Relaxed crystal structures

SiIBr (Pnma), relaxed in r2SCAN+D4:
{"group": "Pnma", "cell": {"a": 7.1, "b": 4.053, "c": 14.553}, "sites": [["Si", "4c", 0.0849, 0.25, 0.0115], ["I", "4c", 0.1977, 0.25, 0.1704], ["Br", "4c", 0.3227, 0.25, 0.9121]]}

Li2IBr (R-3m), relaxed in r2SCAN+D4:
{"group": "R-3m", "cell": {"a": 4.063, "c": 19.801}, "sites": [["Br", "3a", 0, 0, 0], ["I", "3b", 0, 0, 0.5], ["Li", "6c", 0, 0, 0.2561]]}

CdIBr (P3m1), relaxed in r2SCAN+D4:
{"group": "P3m1", "cell": {"a": 4.144, "c": 6.641}, "sites": [["Cd", "1a", 0, 0, 0], ["Br", "1b", "1/3", "2/3", 0.2282], ["I", "1c", "2/3", "1/3", 0.7363]]}

Li2IBr (P3m1), relaxed in r2SCAN+D4:
{"group": "P3m1", "cell": {"a": 4.192, "c": 6.983}, "sites": [["Br", "1a", 0, 0, 0], ["Li", "1b", "1/3", "2/3", 0.1327], ["I", "1b", "1/3", "2/3", 0.521], ["Li", "1c", "2/3", "1/3", 0.7043]]}

Li2IBr (P4mm), relaxed in r2SCAN+D4:
{"group": "P4mm", "cell": {"a": 4.756, "c": 4.784}, "sites": [["Li", "2c", 0.5, 0, 0], ["Br", "1a", 0, 0, 0.2011], ["I", "1b", 0.5, 0.5, 0.6958]]}

Li2IBr (P4/nmm), relaxed in r2SCAN+D4:
{"group": "P4/nmm", "origin": 2, "cell": {"a": 4.073, "c": 11.509}, "sites": [["Br", "2c", 0.25, 0.25, 0.1149], ["Li", "2c", 0.25, 0.25, 0.3476], ["I", "2c", 0.25, 0.25, 0.6345], ["Li", "2c", 0.25, 0.25, 0.8871]]}

Li5I2Br3 (I4/mmm), relaxed in r2SCAN+D4:
{"group": "I4/mmm", "cell": {"a": 4.035, "c": 28.534}, "sites": [["Br", "2a", 0, 0, 0], ["Li", "4e", 0, 0, 0.0926], ["I", "4e", 0, 0, 0.1949], ["Li", "4e", 0, 0, 0.3135], ["Br", "4e", 0, 0, 0.4072], ["Li", "2b", 0, 0, 0.5]]}

Li5I2Br3 (I4/mmm), relaxed in r2SCAN:
{"group": "I4/mmm", "cell": {"a": 4.053, "c": 28.767}, "sites": [["Br", "2a", 0, 0, 0], ["Li", "4e", 0, 0, 0.0923], ["I", "4e", 0, 0, 0.1943], ["Li", "4e", 0, 0, 0.3147], ["Br", "4e", 0, 0, 0.4076], ["Li", "2b", 0, 0, 0.5]]}

Li5I2Br3 (Cmc21), relaxed in r2SCAN+D4:
{"group": "Cmc2_1", "cell": {"a": 4.309, "b": 37.028, "c": 6.929}, "sites": [["Br", "4a", 0, 0.068, 0.378], ["Br", "4a", 0, 0.2664, 0.381], ["I", "4a", 0, 0.4644, 0.3756], ["I", "4a", 0, 0.6678, 0.3764], ["Br", "4a", 0, 0.8643, 0.3784], ["Li", "4a", 0, 0.0726, 0.0156], ["Li", "4a", 0, 0.2619, 0.013], ["Li", "4a", 0, 0.4634, 0.9769], ["Li", "4a", 0, 0.6676, 0.9753], ["Li", "4a", 0, 0.8691, 0.0156]]}

Li5I2Br3 (C2/m), relaxed in r2SCAN+D4:
{"group": "C2/m", "cell": {"a": 13.343, "b": 4.018, "c": 9.849, "beta": 119.45}, "sites": [["Br", "2a", 0, 0, 0], ["I", "4i", 0.1987, 0, 0.7954], ["Br", "4i", 0.3989, 0, 0.6034], ["Li", "2c", 0, 0, 0.5], ["Li", "4i", 0.1939, 0, 0.3098], ["Li", "4i", 0.4152, 0, 0.1046]]}
